Relaxed point defects in Sn3GeO8 (Immm)

Each is one defect in a periodic cell, named by the atoms that it adds and removes. Nearby atoms may have rearranged, and its site needn't be the most stable one. Unless it was free, the lattice is the bulk crystal's, which may come from another functional.

F in place of one O atom (FGe21O167Sn63, charge +1), loosely relaxed in r2SCAN:
252
Lattice="-6.2385 0 -13.2539 0 13.218 6.627 15.5963 -3.3045 -3.3135" pbc="T T T"
O 7.914 -0.008 -14.501
Ge -3.009 0.001 -13.383
O 6.247 -2.004 -13.261
O 9.373 -1.972 -13.275
Sn 0.044 0.001 -13.257
Ge 3.138 0 -13.261
Sn 6.248 -0.001 -13.254
Ge 9.364 0.01 -13.259
O 3.124 1.961 -13.257
O 6.246 1.999 -13.255
O 9.363 1.963 -13.255
F -4.594 -0.001 -11.972
O -1.671 0 -12.047
O 1.684 0 -12.013
O 4.582 -0.002 -12.014
O 7.917 -0.009 -12.016
O -4.781 3.302 -11.193
O -1.46 3.292 -11.189
O 1.45 3.3 -11.188
O 4.788 3.306 -11.186
O 7.696 3.309 -11.186
Sn -1.577 0.001 -9.959
O -3.153 1.291 -9.988
O -0.012 1.337 -9.956
O 3.117 -1.304 -9.946
O 6.241 -1.343 -9.947
O 9.361 -1.308 -9.94
Sn 1.562 0 -9.948
Sn 4.676 0 -9.949
Sn 7.806 0 -9.947
Sn 10.914 0.001 -9.936
O 3.118 1.303 -9.946
O 6.243 1.343 -9.946
O 9.362 1.306 -9.948
Sn -3.12 3.305 -9.942
Ge -0.002 3.303 -9.944
Sn 3.119 3.302 -9.945
Ge 6.24 3.305 -9.942
Sn 9.359 3.309 -9.942
O -3.121 5.304 -9.939
O -0.007 5.262 -9.941
O 3.115 5.302 -9.94
O 6.241 5.27 -9.939
O 9.358 5.318 -9.941
Sn -4.672 6.613 -9.94
Sn -1.567 6.61 -9.941
Sn 1.56 6.606 -9.939
Sn 4.67 6.605 -9.938
Sn 7.801 6.614 -9.934
O 3.115 7.911 -9.937
O 9.374 7.941 -9.91
O 6.236 7.955 -9.937
O -4.782 3.288 -8.698
O -1.46 3.288 -8.7
O 1.448 3.297 -8.7
O 4.786 3.305 -8.699
O 7.695 3.309 -8.697
O 11.026 3.314 -8.698
O -1.461 9.927 -8.691
O 1.443 9.916 -8.691
O 4.774 9.913 -8.69
O 7.692 9.913 -8.712
O -1.688 0 -7.884
O 1.665 0 -7.885
O 4.572 -0.001 -7.884
O 7.912 -0.001 -7.88
O 10.814 0 -7.871
O -4.57 6.619 -7.871
O -1.669 6.613 -7.871
O 1.664 6.608 -7.871
O 4.573 6.609 -7.87
O 7.909 6.617 -7.871
O 10.814 6.613 -7.877
Sn 0.001 0 -6.654
O 9.354 -1.963 -6.627
O 12.476 -2.001 -6.633
Ge 3.118 0.001 -6.646
Sn 6.244 0.001 -6.649
Ge 9.36 -0.001 -6.629
Sn 12.479 -0.002 -6.625
O -3.119 1.958 -6.621
O -0.002 1.997 -6.632
O 3.118 1.961 -6.631
O 6.239 2 -6.632
O 9.36 1.961 -6.631
O 12.481 1.997 -6.628
Sn -1.556 3.303 -6.626
Sn 1.554 3.305 -6.631
Sn 4.684 3.306 -6.632
Sn 7.795 3.303 -6.627
Sn 10.924 3.301 -6.627
O -3.119 4.647 -6.629
O -0.003 4.608 -6.628
O 3.117 4.646 -6.626
O 6.241 4.609 -6.627
O 9.362 4.648 -6.629
Ge -3.118 6.61 -6.627
Sn -0.002 6.61 -6.629
Ge 3.118 6.608 -6.627
Sn 6.239 6.609 -6.623
Ge 9.36 6.597 -6.628
O -3.116 8.588 -6.627
O -0.003 8.613 -6.625
O 3.121 8.57 -6.626
O 6.245 8.61 -6.633
O 9.372 8.578 -6.647
Sn -4.68 9.914 -6.629
Sn -1.552 9.921 -6.626
Sn 1.559 9.91 -6.624
Sn 4.685 9.912 -6.623
Sn 7.796 9.911 -6.629
O 0.003 11.222 -6.625
O -3.125 11.298 -6.62
O 3.123 11.256 -6.627
Sn 10.906 9.912 -6.48
O -1.651 0.001 -5.39
O 1.664 0.001 -5.399
O 4.571 0.002 -5.408
O 7.904 0.002 -5.392
O 10.813 -0.002 -5.384
O -1.668 6.613 -5.383
O 1.663 6.609 -5.383
O 4.572 6.609 -5.382
O 7.912 6.618 -5.385
O 10.812 6.626 -5.383
O -1.448 3.295 -4.554
O 1.451 3.296 -4.557
O 4.785 3.3 -4.56
O 7.696 3.309 -4.56
O 11.027 3.304 -4.559
O -1.462 9.925 -4.56
O 1.448 9.916 -4.558
O 4.783 9.913 -4.559
O 7.704 9.912 -4.553
O 11.016 9.913 -4.49
Sn 4.688 0.003 -3.37
O -3.152 11.926 -3.359
O 6.243 -1.342 -3.329
O 9.36 -1.306 -3.317
O 12.479 -1.348 -3.314
Sn -1.569 0.001 -3.342
Sn 1.567 0.003 -3.337
Sn 7.809 0.001 -3.324
Sn 10.916 -0.001 -3.316
Sn 14.043 -0.005 -3.31
O 0.004 1.336 -3.29
O 3.12 1.298 -3.298
O 6.246 1.344 -3.33
O 9.363 1.304 -3.318
O 12.483 1.339 -3.313
Ge 0.002 3.306 -3.311
Sn 3.121 3.305 -3.318
Ge 6.242 3.305 -3.317
Sn 9.361 3.305 -3.313
Ge 12.479 3.303 -3.314
O 0.001 5.264 -3.31
O 3.117 5.303 -3.312
O 6.238 5.265 -3.315
O 9.36 5.306 -3.317
O 12.478 5.268 -3.315
Sn -1.563 6.608 -3.313
Sn 1.563 6.61 -3.315
Sn 4.673 6.608 -3.313
Sn 7.802 6.608 -3.313
Sn 10.914 6.61 -3.306
O -3.119 7.913 -3.313
O 3.117 7.914 -3.311
O 9.358 7.916 -3.308
O -0.003 7.955 -3.312
O 6.238 7.952 -3.316
O 12.478 7.956 -3.306
Sn -3.122 9.912 -3.313
Ge -0.004 9.915 -3.315
Sn 3.115 9.914 -3.312
Ge 6.233 9.913 -3.318
Sn 9.338 9.913 -3.255
Ge 12.484 9.913 -3.282
O -0.013 11.881 -3.329
O -1.447 3.291 -2.062
O 1.457 3.29 -2.065
O 4.784 3.294 -2.068
O 7.693 3.304 -2.07
O 11.028 3.305 -2.069
O 13.933 3.303 -2.069
O -1.461 9.929 -2.071
O 1.446 9.921 -2.071
O 4.782 9.914 -2.072
O 7.67 9.913 -2.053
O 11.028 9.914 -2.042
O 4.641 0.002 -1.302
O 7.924 -0.001 -1.252
O 1.676 0.001 -1.202
O 10.825 -0.002 -1.248
O -1.664 6.606 -1.244
O 1.665 6.599 -1.244
O 4.569 6.604 -1.243
O 7.903 6.608 -1.243
O 10.811 6.61 -1.24
O 14.147 6.619 -1.238
O 3.114 1.922 0.008
O 0.018 1.973 0.029
O 6.243 1.997 -0.002
Sn 1.56 3.305 -0.004
Sn 4.688 3.299 -0.002
Sn 7.8 3.309 -0.003
Sn 10.926 3.305 0
Sn 14.035 3.307 0
O 0.002 4.597 -0.001
O 3.123 4.632 -0.001
O 6.238 4.606 0.001
O 9.362 4.649 0.001
O 12.481 4.612 0.001
Sn 0 6.605 0
Ge 3.118 6.61 -0.001
Sn 6.237 6.608 0.002
Ge 9.356 6.609 0.003
Sn 12.476 6.61 0.004
O -0.002 8.609 0
O 3.114 8.572 0.001
O 6.232 8.608 0.006
O 9.352 8.571 0.002
O 12.477 8.61 -0.006
Sn -1.557 9.913 0.004
Sn 1.551 9.915 -0.002
Sn 4.68 9.913 -0.004
Sn 7.786 9.913 0.015
Sn 10.918 9.912 0.018
O -0.004 11.221 -0.003
O 6.234 11.219 0.002
O 3.115 11.258 -0.003
O 1.666 6.601 1.244
O 4.568 6.604 1.244
O 7.902 6.607 1.246
O 10.811 6.612 1.247
O 14.148 6.624 1.254
O 13.88 9.913 2.037
O 1.449 9.924 2.072
O 4.78 9.92 2.07
O 7.685 9.91 2.076
O 11.01 9.911 2.078
Sn 15.517 9.914 3.216
O 3.118 7.918 3.314
O 0.003 7.956 3.316
O 6.233 7.953 3.317
Ge 0 9.914 3.319
Sn 3.117 9.918 3.311
Ge 6.232 9.915 3.316
Sn 9.343 9.911 3.321
Ge 12.447 9.912 3.321
O 0.005 11.885 3.338
O 3.12 11.924 3.329
O 1.456 9.93 4.565
